Relaxed structures: Fm-3m SrTe(100) on Pnma MoO3(100)

5 cells of SrTe(100) on 8 of MoO3(100), with [031] along [011]; the film is strained by +4.5% and −1.3% in the plane and −0.3% along its normal. The learned potential PET-MAD placed the film on the substrate, for up to three pairs of terminations. DFT then relaxed up to 6 Å on each side of the interface, with the rest of the substrate held and the rest of the film rigid, and the same atoms of each slab alone.

The interface (48 Mo, 144 O, 30 Sr and 30 Te atoms), relaxed in r2SCAN+rVV10:
252
Lattice="7.3737 7.8029 0 -7.3737 7.8029 0 0 0 53.76" pbc="T T F"
O -2.768 4.014 7.322
O 0.919 4.014 7.322
O -6.454 7.915 7.322
O -2.768 7.915 7.322
O 0.919 7.915 7.322
O 4.606 7.915 7.322
O -2.768 11.816 7.322
O 0.919 11.816 7.322
Mo -2.767 4.184 8.979
Mo 0.919 4.184 8.979
Mo -6.454 8.085 8.979
Mo -2.767 8.085 8.979
Mo 0.919 8.085 8.979
Mo 4.606 8.085 8.979
Mo -2.768 11.987 8.979
Mo 0.919 11.987 8.979
O 0.918 2.015 9.195
O -2.769 5.917 9.195
O 0.918 5.917 9.195
O 4.605 5.917 9.195
O -2.769 9.818 9.195
O 0.918 9.818 9.195
O 4.605 9.818 9.195
O 0.918 13.72 9.195
O -0.925 3.886 9.52
O 2.762 3.886 9.52
O -4.612 7.787 9.52
O -0.925 7.787 9.52
O 2.762 7.787 9.52
O 6.449 7.787 9.52
O -0.925 11.689 9.52
O 2.762 11.689 9.52
O -2.769 3.903 11.357
O 0.917 3.903 11.357
O -6.456 7.804 11.357
O -2.769 7.804 11.357
O 0.917 7.804 11.357
O 4.604 7.804 11.357
O -2.77 11.706 11.357
O 0.917 11.706 11.357
O -0.927 1.88 11.656
O -4.614 5.781 11.656
O -0.927 5.781 11.656
O 2.76 5.781 11.656
O -4.614 9.682 11.656
O -0.927 9.682 11.656
O 2.76 9.682 11.656
O -0.927 13.584 11.656
Mo -0.923 3.609 11.884
Mo 2.764 3.609 11.884
Mo -4.61 7.51 11.884
Mo -0.923 7.51 11.884
Mo 2.764 7.511 11.884
Mo 6.451 7.511 11.884
Mo -0.923 11.412 11.884
Mo 2.764 11.412 11.884
O -0.922 3.767 13.549
O 2.765 3.767 13.549
O -4.609 7.669 13.549
O -0.922 7.669 13.549
O 2.765 7.669 13.549
O 6.452 7.669 13.549
O -0.922 11.57 13.549
O 2.765 11.57 13.549
O 0.922 1.817 14.144
O -2.765 5.718 14.144
O 0.922 5.718 14.144
O 4.609 5.718 14.144
O -2.765 9.62 14.144
O 0.922 9.62 14.144
O 4.609 9.62 14.144
O 0.922 13.521 14.144
Mo 0.922 1.651 15.81
Mo -2.765 5.553 15.81
Mo 0.922 5.553 15.81
Mo 4.609 5.553 15.81
Mo -2.765 9.454 15.81
Mo 0.922 9.454 15.81
Mo 4.609 9.454 15.81
Mo 0.922 13.355 15.81
O -2.765 3.819 16.032
O 0.922 3.819 16.032
O -6.452 7.721 16.032
O -2.765 7.721 16.032
O 0.922 7.721 16.032
O 4.609 7.721 16.032
O -2.765 11.622 16.032
O 0.922 11.622 16.032
O -0.922 1.95 16.34
O -4.609 5.852 16.34
O -0.922 5.852 16.34
O 2.765 5.852 16.34
O -4.609 9.753 16.34
O -0.922 9.753 16.34
O 2.765 9.753 16.34
O -0.922 13.655 16.34
O 0.922 1.951 18.161
O -2.765 5.852 18.161
O 0.922 5.852 18.161
O 4.609 5.852 18.161
O -2.765 9.754 18.161
O 0.922 9.754 18.161
O 4.609 9.754 18.161
O 0.922 13.655 18.161
O -0.922 3.984 18.469
O 2.765 3.984 18.469
O -4.609 7.885 18.469
O -0.922 7.885 18.469
O 2.765 7.885 18.469
O 6.452 7.885 18.469
O -0.922 11.787 18.469
O 2.765 11.787 18.469
Mo -0.922 2.25 18.691
Mo -4.609 6.152 18.691
Mo -0.922 6.152 18.691
Mo 2.765 6.152 18.691
Mo -4.609 10.053 18.691
Mo -0.922 10.053 18.691
Mo 2.765 10.053 18.691
Mo -0.922 13.955 18.691
O -0.922 2.085 20.357
O -4.609 5.986 20.357
O -0.922 5.986 20.357
O 2.765 5.986 20.357
O -4.609 9.888 20.357
O -0.922 9.888 20.357
O 2.765 9.888 20.357
O -0.922 13.789 20.357
O -2.765 4.035 20.952
O 0.922 4.035 20.952
O -6.452 7.937 20.952
O -2.765 7.937 20.952
O 0.922 7.937 20.952
O 4.609 7.937 20.952
O -2.765 11.838 20.952
O 0.922 11.838 20.952
Mo -2.77 4.204 22.613
Mo 0.899 4.21 22.612
Mo -6.452 8.1 22.612
Mo -2.751 8.118 22.613
Mo 0.938 8.111 22.613
Mo 4.609 8.094 22.615
Mo -2.769 12.007 22.614
Mo 0.923 12.005 22.617
O 0.936 2.028 22.82
O -2.742 5.934 22.825
O 0.888 5.942 22.836
O 4.618 5.939 22.831
O 0.953 9.845 22.838
O 4.576 9.825 22.845
O -2.77 9.852 22.823
O 0.919 13.738 22.832
O -0.944 3.894 23.144
O 2.755 3.95 23.145
O 6.452 7.838 23.146
O -4.596 7.803 23.16
O -0.898 7.847 23.164
O 2.763 7.795 23.188
O -0.92 11.711 23.167
O 2.766 11.74 23.192
O -2.704 7.781 24.837
O 0.868 3.837 24.854
O -2.76 3.862 24.985
O 4.58 7.744 25.018
O -6.418 7.79 25.002
O 0.906 7.791 24.977
O -2.792 11.721 24.99
O 0.945 11.724 24.989
O -4.568 9.708 25.13
O -0.915 13.634 25.136
O -0.949 1.826 25.322
Mo 2.701 3.649 25.441
O -4.562 5.84 25.404
O 2.711 5.772 25.365
Mo -4.551 7.614 25.441
O 2.754 9.704 25.375
O -0.92 9.802 25.405
Mo -0.921 3.628 25.512
O -0.916 5.787 25.455
Mo 2.756 7.547 25.523
Mo -0.925 7.568 25.49
Mo 6.471 7.583 25.506
Mo 2.768 11.471 25.518
Mo -0.943 11.569 25.489
O 2.319 3.591 27.098
O -4.19 7.96 27.07
O -0.74 3.629 27.2
O 6.539 7.463 27.203
O 2.661 7.673 27.22
O -1.101 7.87 27.157
O 2.86 11.654 27.212
O -0.978 11.914 27.164
Sr -2.41 8.762 29.223
Sr -0.894 13.567 29.23
Sr 0.608 2.824 29.288
Sr -3.887 4.226 29.615
Sr 2.082 7.361 29.64
Te -0.904 5.798 29.741
Te 4.998 9.009 29.699
Te 0.565 10.374 29.702
Te 3.646 4.225 29.761
Te -5.448 7.359 29.756
Te 0.584 2.685 32.906
Te -2.381 8.9 32.904
Sr 5.023 8.917 32.936
Sr 0.554 10.469 32.938
Te -0.895 13.595 32.902
Te -3.864 4.236 32.981
Sr 3.54 4.211 32.972
Sr -0.901 5.795 32.961
Te 2.067 7.346 32.99
Sr -5.331 7.371 32.972
Sr 0.577 2.67 36.269
Sr -3.847 4.231 36.269
Te 3.527 4.231 36.269
Te -0.897 5.791 36.269
Te -5.322 7.352 36.269
Sr 2.052 7.352 36.269
Sr -2.372 8.912 36.269
Te 5.002 8.912 36.269
Te 0.577 10.473 36.269
Sr -0.897 13.594 36.269
Te 0.577 2.67 39.6
Te -3.847 4.231 39.6
Sr 3.527 4.231 39.6
Sr -0.897 5.791 39.6
Sr -5.322 7.352 39.6
Te 2.052 7.352 39.6
Te -2.372 8.912 39.6
Sr 5.002 8.912 39.6
Sr 0.577 10.473 39.6
Te -0.897 13.594 39.6
Sr 0.584 2.675 42.935
Sr -3.84 4.235 42.935
Te 3.53 4.235 42.893
Te -0.894 5.796 42.893
Te -5.318 7.357 42.893
Sr 2.059 7.356 42.935
Sr -2.365 8.917 42.935
Te 5.005 8.917 42.893
Te 0.581 10.478 42.893
Sr -0.891 13.599 42.935
Sr 3.532 4.231 46.135
Sr -0.892 5.792 46.135
Sr -5.316 7.353 46.135
Sr 5.007 8.913 46.135
Sr 0.583 10.474 46.135
Te 0.582 2.672 46.259
Te -3.843 4.233 46.259
Te 2.056 7.354 46.259
Te -2.368 8.915 46.259
Te -0.893 13.596 46.259

The strained slab of Fm-3m SrTe(100) alone (30 Sr and 30 Te atoms), relaxed in r2SCAN+rVV10:
60
Lattice="7.3737 7.8029 0 -7.3737 7.8029 0 0 0 30.24" pbc="T T F"
Te 3.527 4.236 6.795
Te -0.898 5.796 6.795
Te -5.322 7.357 6.795
Te 5.001 8.918 6.795
Te 0.577 10.478 6.795
Sr 0.579 2.672 6.92
Sr -3.845 4.231 6.92
Sr 2.054 7.354 6.92
Sr -2.37 8.912 6.919
Sr -0.895 13.596 6.919
Sr 3.526 4.234 10.119
Sr -0.898 5.795 10.119
Sr -5.323 7.356 10.119
Sr 5 8.916 10.119
Sr 0.576 10.477 10.119
Te 0.574 2.677 10.161
Te -3.85 4.237 10.16
Te 2.049 7.359 10.161
Te -2.375 8.919 10.16
Te -0.9 13.601 10.161
Sr 0.573 2.673 13.455
Sr -3.851 4.234 13.455
Te 3.523 4.234 13.455
Te -0.902 5.794 13.455
Te -5.326 7.355 13.455
Sr 2.048 7.355 13.455
Sr -2.376 8.916 13.455
Te 4.997 8.916 13.455
Te 0.573 10.476 13.455
Sr -0.902 13.597 13.455
Te 0.573 2.673 16.786
Te -3.851 4.234 16.786
Sr 3.523 4.234 16.786
Sr -0.902 5.794 16.786
Sr -5.326 7.355 16.786
Te 2.048 7.355 16.786
Te -2.376 8.916 16.786
Sr 4.997 8.916 16.786
Sr 0.573 10.476 16.786
Te -0.902 13.597 16.786
Sr 0.58 2.678 20.121
Sr -3.845 4.238 20.121
Te 3.526 4.239 20.079
Te -0.898 5.799 20.079
Te -5.322 7.36 20.079
Sr 2.054 7.359 20.121
Sr -2.37 8.92 20.121
Te 5.001 8.92 20.079
Te 0.577 10.481 20.079
Sr -0.895 13.602 20.121
Sr 3.528 4.235 23.321
Sr -0.896 5.795 23.321
Sr -5.32 7.356 23.321
Sr 5.003 8.916 23.321
Sr 0.579 10.477 23.321
Te 0.577 2.675 23.445
Te -3.847 4.236 23.445
Te 2.052 7.357 23.445
Te -2.372 8.918 23.445
Te -0.898 13.599 23.445
